Relaxed surfaces of Sc4Zr3O12 (R3)

Miller indices refer to the conventional cell with roughly a = 9.4 Å, c = 8.7 Å. A slab's termination, or an adsorbate's site, needn't be the most stable one. Unless it was free, the lattice is the bulk crystal's, which may come from another functional.

A (0001) slab (48 O, 16 Sc and 12 Zr atoms), relaxed in r2SCAN with the first 32 atoms held:
76
Lattice="9.3902 0 0 4.6951 8.1321 0 0 0 25.6785" pbc="T T F"
O 5.842 1.276 10.899
O 2.879 2.435 10.899
O 5.364 4.422 10.899
Zr 3.943 0.583 11.26
Zr 6.914 3.123 11.26
Zr 3.228 4.426 11.26
Sc 9.39 5.421 11.488
Sc 10.214 2.068 11.554
Sc 6.074 6.384 11.554
Sc 11.882 7.812 11.554
O 1.899 0.232 11.928
O 8.24 1.528 11.928
O 3.946 6.372 11.928
O 10.582 3.961 12.381
O 7.53 5.119 12.381
O 10.059 7.184 12.381
O 3.971 1.077 13.298
O 6.472 2.9 13.298
O 3.642 4.154 13.298
O 10.059 1.711 13.798
O 5.842 6.697 13.798
O 12.269 7.856 13.798
Zr 2.219 0.412 14.159
Zr 7.923 1.716 14.159
Zr 3.943 6.004 14.159
Sc 4.695 2.711 14.386
Sc 10.769 3.674 14.453
Sc 7.187 5.101 14.453
Sc 10.214 7.49 14.453
O 8.641 3.661 14.827
O 11.289 5.653 14.827
O 8.24 6.95 14.827
O 1.965 0.373 7.619
O 8.085 1.515 7.619
O 4.035 6.244 7.619
O 10.521 3.986 7.911
O 7.582 5.16 7.911
O 10.068 7.118 7.911
Sc 0 0 8.357
Zr 8.602 3.317 8.382
Zr 11.606 5.791 8.382
Zr 7.962 7.156 8.382
Sc 6.205 0.958 8.733
Sc 2.422 2.28 8.733
Sc 5.458 4.894 8.733
O 4.041 0.983 9.055
O 6.519 3.008 9.055
O 3.526 4.142 9.055
O 10.022 1.745 9.493
O 5.89 6.713 9.493
O 12.258 7.807 9.493
O 8.666 3.782 10.393
O 11.172 5.614 10.393
O 8.333 6.868 10.393
O 5.857 1.221 15.286
O 2.825 2.449 15.286
O 5.404 4.461 15.286
O 1.72 0.238 16.149
O 8.324 1.371 16.149
O 4.041 6.523 16.149
O 10.506 4.075 16.742
O 7.666 5.128 16.742
O 9.998 7.061 16.742
Zr 8.608 3.188 17.01
Zr 11.715 5.861 17.01
Zr 7.847 7.215 17.01
Sc 6.004 0.9 17.333
Sc 2.472 2.483 17.333
Sc 5.609 4.75 17.333
Sc 0 0 17.43
O 3.908 0.95 17.724
O 6.613 2.909 17.724
O 3.564 4.273 17.724
O 9.951 1.937 18.077
O 6.093 6.678 18.077
O 12.127 7.649 18.077

A (3-1-21) slab (48 O, 16 Sc and 12 Zr atoms), relaxed in r2SCAN with the first 36 atoms held:
76
Lattice="6.1478 0 0 3.0706 12.4248 0 0 0 25.6163" pbc="T T F"
O 6.208 0.272 10.612
O 6.34 3.325 10.567
O 2.84 5.465 10.705
O 6.342 6.991 10.845
O 3.036 8.595 10.756
Zr 4.051 3.601 11.119
Sc 4.283 6.978 11.248
Zr 4.177 0.239 11.401
Sc 7.066 5.102 11.414
Sc 7.209 8.808 11.391
Zr 3.858 10.715 11.425
Sc 1.153 1.755 11.578
O 7.969 10.725 11.746
O 5.255 9.257 11.99
O 5.321 12.221 11.96
O 4.816 2.008 12.247
O 5.026 5.049 12.203
O 2.252 3.495 12.32
O 3.983 7.183 13.296
O 7.231 5.596 13.51
O 7.364 8.65 13.465
O 3.863 10.789 13.603
O 0.989 1.495 13.654
O 7.366 12.315 13.743
Zr 5.075 8.926 14.017
Sc 5.307 12.302 14.145
Sc 5.162 1.707 14.289
Zr 1.811 3.615 14.323
Zr 5.201 5.563 14.299
Sc 8.089 10.427 14.312
Sc 2.177 7.079 14.476
O 5.922 3.624 14.643
O 3.208 2.157 14.887
O 3.274 5.12 14.858
O 5.839 7.332 15.145
O 6.05 10.373 15.101
O 5.17 8.916 7.548
O 8.196 10.571 7.646
O 2.008 0.079 7.72
O 2.019 7.269 7.858
O 5.281 1.637 8.003
O 2.042 3.382 7.959
Zr 6.14 10.729 8.184
Sc 3.239 1.634 8.392
Sc 9.142 12.188 8.515
Sc 6.226 3.387 8.572
Zr 2.71 5.371 8.621
Sc 3.237 8.875 8.552
Zr 6.242 7.449 8.652
O 6.827 5.373 8.892
O 4.288 6.877 9.031
O 4.277 4.006 9.089
O 4.243 10.59 9.382
O 7.049 12.144 9.394
O 6.835 9.2 9.462
O 2.944 1.893 10.391
O 3.292 8.779 15.239
O 1.908 0.052 16.17
O 5.336 1.452 16.274
O 8.278 10.905 16.336
O 1.794 3.756 16.484
O 5.39 5.281 16.581
O 1.974 6.783 16.573
Sc 3.35 5.193 16.945
Sc 6.01 3.2 17.023
Zr 2.948 1.825 17.052
Sc 6.114 7.155 17.11
Zr 6.22 10.892 17.146
Zr 2.956 8.919 17.223
Sc 3.234 12.423 17.291
O 7.063 9.004 17.736
O 4.07 3.38 17.782
O 4.241 7.468 17.792
O 4.269 10.444 17.826
O 3.813 0.116 18.018
O 1.104 1.743 18.01
